Relaxed structures: P-6m2 NbN(10-10) on P63/m Nb3Se4(10-10)

13 cells of NbN(10-10) on 3 of Nb3Se4(10-10), with [2-429] along [1-210]; the film is strained by −0.8% and −4.1% in the plane and +1.4% along its normal. The learned potential PET-MAD placed the film on the substrate, for up to three pairs of terminations. DFT then relaxed up to 6 Å on each side of the interface, with the rest of the substrate held and the rest of the film rigid, and the same atoms of each slab alone.

The interface (65 N, 101 Nb and 48 Se atoms), relaxed in r2SCAN+rVV10:
214
Lattice="0 10.063 0 -10.4088 0 0 0 0 43.2" pbc="T T F"
Se -9.54 1.86 7.101
Se -6.07 1.86 7.101
Se -2.6 1.86 7.101
Se -7.804 4.972 7.424
Se -4.334 4.972 7.424
Se -0.865 4.972 7.424
Se -7.804 8.7 7.623
Se -4.335 8.7 7.623
Se -0.865 8.7 7.623
Nb -9.538 6.86 8.178
Nb -6.068 6.86 8.178
Nb -2.599 6.86 8.178
Nb -7.805 1.245 8.891
Nb -4.336 1.245 8.891
Nb -0.866 1.245 8.891
Nb -9.543 3.576 9.03
Nb -6.073 3.576 9.03
Nb -2.603 3.576 9.03
Nb -7.806 7.922 10.147
Nb -4.336 7.922 10.147
Nb -0.867 7.922 10.147
Se -9.54 9.981 10.473
Se -6.07 9.981 10.473
Se -2.601 9.981 10.473
Se -9.54 6.017 10.56
Se -6.07 6.017 10.56
Se -2.601 6.017 10.56
Se -7.807 2.945 10.847
Se -4.338 2.945 10.847
Se -0.868 2.945 10.847
Nb -7.807 0.666 12.448
Nb -4.337 0.666 12.448
Nb -0.867 0.666 12.448
Se -7.807 8.146 12.853
Se -4.337 8.146 12.853
Se -0.867 8.146 12.853
Se -9.541 1.917 13.899
Se -6.072 1.917 13.899
Se -2.602 1.917 13.899
Nb -9.541 9.397 14.303
Nb -6.072 9.397 14.303
Nb -2.602 9.397 14.303
Se -9.541 7.041 15.812
Se -6.072 7.041 15.812
Se -2.602 7.041 15.812
Se -7.807 0 16.281
Se -4.337 0 16.281
Se -0.867 0 16.281
Se -7.807 3.927 16.334
Se -4.337 3.927 16.334
Se -0.867 3.927 16.334
Nb -9.541 2.046 16.693
Nb -6.072 2.046 16.693
Nb -2.602 2.046 16.693
Nb -7.807 6.411 17.62
Nb -4.337 6.411 17.62
Nb -0.867 6.411 17.62
Nb -9.53 8.683 17.839
Nb -6.067 8.682 17.84
Nb -2.614 8.688 17.83
Nb -7.809 2.982 18.791
Nb -4.328 2.975 18.785
Nb -0.842 2.986 18.773
Se -9.525 1.101 19.142
Se -2.589 1.112 19.143
Se -2.62 5.023 19.147
Se -6.066 1.111 19.151
Se -9.509 5.023 19.165
Se -6.079 5.006 19.187
Se -7.793 8.054 19.648
Se -0.878 8.084 19.63
Se -4.337 8.057 19.65
Nb -0.887 5.721 20.996
Nb -4.357 5.657 21.127
Nb -7.784 5.662 21.156
Se -4.242 3.094 21.638
Se -0.764 3.151 21.573
Se -7.789 3.118 21.802
Se -9.574 6.981 22.396
Se -2.583 6.903 22.496
Se -6.065 6.973 22.53
Nb -2.448 4.386 22.979
Nb -5.974 4.446 23.065
Nb -9.65 4.497 23.148
N -5.027 2.852 24.989
N -8.987 3.606 24.961
N -2.567 4.344 25.009
N -6.507 5.093 25.032
N -0.082 5.809 24.998
N -3.364 0.49 25.094
N -7.379 1.248 25.087
N -0.984 2.022 25.076
N -8.136 7.438 25.122
N -1.736 8.227 25.124
N -5.749 9.012 25.119
N -9.762 9.76 25.108
N -4.133 6.675 25.151
Nb -1.351 0.084 25.741
Nb -5.365 0.862 25.714
Nb -9.363 1.615 25.712
Nb -2.961 2.375 25.74
Nb -2.151 6.309 25.722
Nb -6.142 7.076 25.712
Nb -10.149 7.834 25.705
Nb -3.752 8.612 25.75
Nb -7.753 9.379 25.744
Nb -6.957 3.162 25.755
Nb -0.562 3.941 25.771
Nb -4.549 4.744 25.794
Nb -8.535 5.529 25.781
N -8.56 0.474 27.484
N -2.154 1.25 27.489
N -6.154 2.024 27.479
N -10.154 2.795 27.478
N -3.751 3.566 27.48
N -7.754 4.343 27.484
N -1.352 5.124 27.472
N -5.357 5.897 27.496
N -9.359 6.665 27.485
N -2.942 7.446 27.497
N -6.949 8.218 27.491
N -0.544 8.987 27.485
N -4.553 9.769 27.488
Nb -6.553 0.089 28.357
Nb -0.147 0.861 28.355
Nb -4.153 1.636 28.355
Nb -8.159 2.407 28.354
Nb -1.75 3.184 28.358
Nb -5.755 3.957 28.363
Nb -9.758 4.731 28.361
Nb -3.348 5.51 28.36
Nb -7.352 6.284 28.36
Nb -0.948 7.056 28.352
Nb -4.951 7.832 28.36
Nb -8.956 8.602 28.356
Nb -2.548 9.379 28.362
N -3.35 0.476 30.078
N -7.353 1.25 30.078
N -0.948 2.024 30.078
N -4.951 2.799 30.078
N -8.954 3.573 30.078
N -2.549 4.347 30.078
N -6.552 5.121 30.078
N -0.147 5.895 30.078
N -4.15 6.669 30.078
N -8.154 7.443 30.078
N -1.748 8.217 30.078
N -5.752 8.991 30.078
N -9.755 9.765 30.078
Nb -1.351 0.088 30.954
Nb -5.354 0.862 30.954
Nb -9.358 1.636 30.954
Nb -2.952 2.41 30.954
Nb -6.956 3.185 30.954
Nb -0.55 3.959 30.954
Nb -4.553 4.733 30.954
Nb -8.557 5.507 30.954
Nb -2.151 6.281 30.954
Nb -6.155 7.055 30.954
Nb -10.158 7.829 30.954
Nb -3.753 8.603 30.954
Nb -7.756 9.377 30.954
N -8.558 0.475 32.671
N -2.152 1.249 32.671
N -6.156 2.023 32.671
N -10.159 2.797 32.671
N -3.754 3.571 32.671
N -7.757 4.345 32.671
N -1.352 5.119 32.671
N -5.355 5.893 32.671
N -9.358 6.668 32.671
N -2.953 7.442 32.671
N -6.956 8.216 32.671
N -0.551 8.99 32.671
N -4.554 9.764 32.671
Nb -6.555 0.087 33.551
Nb -0.15 0.861 33.551
Nb -4.153 1.635 33.551
Nb -8.156 2.409 33.551
Nb -1.751 3.183 33.551
Nb -5.754 3.957 33.551
Nb -9.758 4.731 33.551
Nb -3.352 5.506 33.551
Nb -7.356 6.28 33.551
Nb -0.95 7.054 33.551
Nb -4.954 7.828 33.551
Nb -8.957 8.602 33.551
Nb -2.552 9.376 33.551
N -3.352 0.474 35.236
N -7.355 1.249 35.236
N -0.95 2.023 35.236
N -4.953 2.797 35.236
N -8.956 3.571 35.236
N -2.551 4.345 35.236
N -6.554 5.119 35.236
N -0.149 5.893 35.236
N -4.152 6.667 35.236
N -8.156 7.441 35.236
N -1.75 8.215 35.236
N -5.754 8.989 35.236
N -9.757 9.763 35.236
Nb -1.349 0.09 36.139
Nb -5.353 0.864 36.139
Nb -9.356 1.638 36.139
Nb -2.951 2.412 36.139
Nb -6.954 3.186 36.139
Nb -0.548 3.96 36.139
Nb -4.552 4.734 36.139
Nb -8.555 5.508 36.139
Nb -2.15 6.282 36.139
Nb -6.153 7.056 36.139
Nb -10.157 7.83 36.139
Nb -3.751 8.604 36.139
Nb -7.755 9.379 36.139

The strained slab of P-6m2 NbN(10-10) alone (65 N and 65 Nb atoms), relaxed in r2SCAN+rVV10:
130
Lattice="0 10.063 0 -10.4088 0 0 0 0 25.6" pbc="T T F"
N -3.342 0.476 7.278
N -7.345 1.25 7.277
N -0.94 2.024 7.277
N -4.943 2.798 7.277
N -8.946 3.572 7.277
N -2.541 4.346 7.278
N -6.544 5.12 7.278
N -0.139 5.894 7.278
N -4.142 6.668 7.277
N -8.146 7.442 7.278
N -1.74 8.216 7.277
N -5.744 8.99 7.277
N -9.747 9.764 7.277
Nb -1.34 0.091 7.914
Nb -5.343 0.865 7.914
Nb -9.347 1.639 7.914
Nb -2.942 2.413 7.914
Nb -6.945 3.187 7.914
Nb -0.539 3.961 7.914
Nb -4.543 4.735 7.914
Nb -8.546 5.51 7.915
Nb -2.141 6.284 7.914
Nb -6.144 7.058 7.914
Nb -10.148 7.832 7.914
Nb -3.742 8.606 7.914
Nb -7.745 9.38 7.914
N -8.543 0.475 9.675
N -2.138 1.249 9.675
N -6.142 2.023 9.675
N -10.145 2.797 9.675
N -3.739 3.571 9.675
N -7.743 4.346 9.675
N -1.337 5.12 9.675
N -5.341 5.894 9.675
N -9.344 6.668 9.674
N -2.939 7.442 9.675
N -6.942 8.216 9.675
N -0.537 8.99 9.675
N -4.54 9.764 9.675
Nb -6.542 0.088 10.545
Nb -0.136 0.862 10.545
Nb -4.14 1.636 10.545
Nb -8.143 2.41 10.545
Nb -1.738 3.184 10.545
Nb -5.741 3.958 10.545
Nb -9.744 4.732 10.545
Nb -3.339 5.506 10.545
Nb -7.343 6.281 10.545
Nb -0.937 7.055 10.545
Nb -4.94 7.829 10.545
Nb -8.944 8.603 10.545
Nb -2.538 9.377 10.545
N -3.339 0.477 12.262
N -7.342 1.251 12.262
N -0.937 2.025 12.262
N -4.94 2.8 12.262
N -8.943 3.574 12.262
N -2.538 4.348 12.262
N -6.541 5.122 12.262
N -0.136 5.896 12.262
N -4.139 6.67 12.262
N -8.143 7.444 12.262
N -1.737 8.218 12.262
N -5.741 8.992 12.262
N -9.744 9.766 12.262
Nb -1.34 0.089 13.138
Nb -5.343 0.863 13.138
Nb -9.347 1.637 13.138
Nb -2.941 2.412 13.138
Nb -6.944 3.186 13.138
Nb -0.539 3.96 13.138
Nb -4.543 4.734 13.138
Nb -8.546 5.508 13.138
Nb -2.14 6.282 13.138
Nb -6.144 7.056 13.138
Nb -10.147 7.83 13.138
Nb -3.742 8.604 13.138
Nb -7.745 9.378 13.138
N -8.547 0.476 14.855
N -2.141 1.25 14.855
N -6.145 2.024 14.855
N -10.148 2.798 14.855
N -3.743 3.572 14.855
N -7.746 4.346 14.855
N -1.341 5.12 14.855
N -5.344 5.894 14.855
N -9.347 6.668 14.855
N -2.942 7.443 14.855
N -6.945 8.217 14.855
N -0.54 8.991 14.855
N -4.543 9.765 14.855
Nb -6.544 0.088 15.735
Nb -0.139 0.862 15.735
Nb -4.142 1.636 15.735
Nb -8.146 2.41 15.735
Nb -1.74 3.184 15.735
Nb -5.743 3.958 15.735
Nb -9.747 4.732 15.735
Nb -3.341 5.507 15.735
Nb -7.345 6.281 15.735
Nb -0.939 7.055 15.735
Nb -4.943 7.829 15.735
Nb -8.946 8.603 15.735
Nb -2.541 9.377 15.735
N -3.341 0.475 17.42
N -7.344 1.25 17.42
N -0.939 2.024 17.42
N -4.942 2.798 17.42
N -8.945 3.572 17.42
N -2.54 4.346 17.42
N -6.543 5.12 17.42
N -0.138 5.894 17.42
N -4.141 6.668 17.42
N -8.145 7.442 17.42
N -1.739 8.216 17.42
N -5.743 8.99 17.42
N -9.746 9.764 17.42
Nb -1.338 0.091 18.323
Nb -5.341 0.865 18.323
Nb -9.345 1.639 18.323
Nb -2.939 2.413 18.323
Nb -6.943 3.187 18.323
Nb -0.537 3.961 18.323
Nb -4.541 4.735 18.323
Nb -8.544 5.509 18.323
Nb -2.139 6.283 18.323
Nb -6.142 7.057 18.323
Nb -10.146 7.831 18.323
Nb -3.74 8.605 18.323
Nb -7.744 9.38 18.323

The interface (65 N, 101 Nb and 48 Se atoms), relaxed in r2SCAN+rVV10:
214
Lattice="0 10.063 0 -10.4088 0 0 0 0 43.2" pbc="T T F"
Nb -7.804 5.599 6.875
Nb -4.335 5.599 6.875
Nb -0.865 5.599 6.875
Se -7.801 3.124 7.027
Se -4.332 3.124 7.027
Se -0.862 3.124 7.027
Se -9.542 7.002 8.155
Se -6.073 7.002 8.155
Se -2.603 7.002 8.155
Nb -9.536 4.362 8.562
Nb -6.066 4.362 8.562
Nb -2.596 4.362 8.562
Se -9.541 2.028 10.078
Se -6.071 2.028 10.078
Se -2.602 2.028 10.078
Se -7.804 5.046 10.555
Se -4.335 5.046 10.555
Se -0.865 5.046 10.555
Se -7.807 8.973 10.621
Se -4.337 8.973 10.621
Se -0.868 8.973 10.621
Nb -9.542 7.095 10.976
Nb -6.073 7.095 10.976
Nb -2.603 7.095 10.976
Nb -7.805 1.397 11.886
Nb -4.335 1.397 11.886
Nb -0.866 1.397 11.886
Nb -9.541 3.652 12.114
Nb -6.072 3.652 12.114
Nb -2.602 3.652 12.114
Nb -7.807 8.017 13.042
Nb -4.337 8.017 13.042
Nb -0.867 8.017 13.042
Se -9.541 6.136 13.4
Se -6.072 6.136 13.4
Se -2.602 6.136 13.4
Se -9.541 0 13.454
Se -6.072 0 13.454
Se -2.602 0 13.454
Se -7.807 3.022 13.923
Se -4.337 3.022 13.923
Se -0.867 3.022 13.923
Nb -7.807 0.666 15.431
Nb -4.337 0.666 15.431
Nb -0.867 0.666 15.431
Se -7.807 8.146 15.836
Se -4.337 8.146 15.836
Se -0.867 8.146 15.836
Se -9.541 1.917 16.881
Se -6.072 1.917 16.881
Se -2.602 1.917 16.881
Nb -9.541 9.397 17.286
Nb -6.072 9.397 17.286
Nb -2.602 9.397 17.286
Se -9.538 7.122 18.873
Se -6.067 7.12 18.882
Se -2.602 7.134 18.888
Se -7.808 0.096 19.245
Se -4.329 0.096 19.25
Se -7.807 4.033 19.175
Se -4.335 4.04 19.18
Se -0.865 4.037 19.179
Se -0.872 0.094 19.252
Nb -9.546 2.149 19.615
Nb -6.066 2.15 19.61
Nb -2.601 2.153 19.612
Nb -7.814 6.394 20.677
Nb -4.333 6.414 20.692
Nb -0.86 6.397 20.675
Nb -9.55 8.846 20.801
Nb -2.593 8.849 20.833
Nb -6.065 8.856 20.798
Nb -7.803 3.185 21.6
Nb -4.339 3.193 21.607
Nb -0.863 3.189 21.611
Se -9.541 1.326 22.125
Se -6.071 1.328 22.122
Se -2.601 1.334 22.12
Se -9.533 5.092 22.311
Se -6.064 5.085 22.293
Se -2.595 5.102 22.294
Se -7.805 8.15 22.546
Se -0.849 8.101 22.583
Se -4.352 8.169 22.584
N -4.21 0.298 25.315
N -8.212 1.064 25.318
N -1.809 1.842 25.321
N -5.817 2.615 25.311
N -9.823 3.377 25.31
N -3.421 4.145 25.32
N -7.424 4.926 25.324
N -1.016 5.698 25.321
N -5.019 6.47 25.33
N -9.02 7.254 25.332
N -2.61 8.028 25.332
N -6.611 8.807 25.339
N -0.207 9.593 25.33
Nb -9.421 5.319 25.947
Nb -0.612 7.64 25.94
Nb -4.616 8.416 25.938
Nb -6.216 0.674 25.96
Nb -10.22 1.449 25.964
Nb -3.816 2.221 25.97
Nb -7.818 2.996 25.973
Nb -1.412 3.771 25.972
Nb -5.416 4.544 25.961
Nb -3.014 6.093 25.957
Nb -7.016 6.866 25.964
Nb -8.621 9.192 25.963
Nb -2.215 9.964 25.964
N -9.417 0.287 27.721
N -3.012 1.061 27.722
N -7.016 1.836 27.721
N -0.611 2.611 27.722
N -4.617 3.384 27.721
N -8.621 4.159 27.719
N -2.215 4.933 27.721
N -6.219 5.708 27.72
N -10.221 6.481 27.713
N -3.813 7.253 27.715
N -7.817 8.028 27.722
N -1.412 8.803 27.718
N -5.413 9.577 27.716
Nb -1.011 0.674 28.595
Nb -5.015 1.448 28.594
Nb -9.018 2.224 28.595
Nb -2.614 2.998 28.596
Nb -6.618 3.772 28.595
Nb -0.212 4.547 28.593
Nb -4.216 5.321 28.593
Nb -8.22 6.093 28.592
Nb -1.812 6.868 28.59
Nb -5.815 7.642 28.591
Nb -9.82 8.415 28.591
Nb -3.414 9.188 28.591
Nb -7.416 9.964 28.593
N -4.213 0.288 30.316
N -8.217 1.063 30.316
N -1.812 1.837 30.316
N -5.815 2.611 30.316
N -9.818 3.385 30.316
N -3.413 4.159 30.316
N -7.416 4.933 30.316
N -1.011 5.707 30.316
N -5.014 6.481 30.316
N -9.018 7.255 30.316
N -2.612 8.029 30.316
N -6.615 8.803 30.316
N -0.21 9.577 30.316
Nb -6.218 0.675 31.193
Nb -10.222 1.449 31.193
Nb -3.816 2.223 31.193
Nb -7.819 2.997 31.193
Nb -1.414 3.771 31.193
Nb -5.417 4.545 31.193
Nb -9.421 5.319 31.193
Nb -3.015 6.093 31.193
Nb -7.019 6.867 31.193
Nb -0.613 7.641 31.193
Nb -4.617 8.415 31.193
Nb -8.62 9.189 31.193
Nb -2.215 9.963 31.193
N -9.422 0.287 32.91
N -3.016 1.061 32.91
N -7.02 1.835 32.91
N -0.614 2.609 32.91
N -4.617 3.383 32.91
N -8.621 4.157 32.91
N -2.216 4.932 32.91
N -6.219 5.706 32.91
N -10.222 6.48 32.91
N -3.817 7.254 32.91
N -7.82 8.028 32.91
N -1.415 8.802 32.91
N -5.418 9.576 32.91
Nb -1.014 0.673 33.789
Nb -5.017 1.447 33.789
Nb -9.02 2.221 33.789
Nb -2.615 2.996 33.789
Nb -6.618 3.77 33.789
Nb -0.213 4.544 33.789
Nb -4.216 5.318 33.789
Nb -8.22 6.092 33.789
Nb -1.814 6.866 33.789
Nb -5.818 7.64 33.789
Nb -9.821 8.414 33.789
Nb -3.416 9.188 33.789
Nb -7.419 9.962 33.789
N -4.216 0.287 35.474
N -8.219 1.061 35.474
N -1.813 1.835 35.474
N -5.817 2.609 35.474
N -9.82 3.383 35.474
N -3.415 4.157 35.474
N -7.418 4.931 35.474
N -1.013 5.705 35.474
N -5.016 6.479 35.474
N -9.02 7.253 35.474
N -2.614 8.027 35.474
N -6.618 8.802 35.474
N -0.212 9.576 35.474
Nb -6.216 0.676 36.377
Nb -10.22 1.45 36.377
Nb -3.814 2.224 36.377
Nb -7.818 2.998 36.377
Nb -1.412 3.772 36.377
Nb -5.416 4.546 36.377
Nb -9.419 5.32 36.377
Nb -3.014 6.094 36.377
Nb -7.017 6.869 36.377
Nb -0.612 7.643 36.377
Nb -4.615 8.417 36.377
Nb -8.618 9.191 36.377
Nb -2.213 9.965 36.377
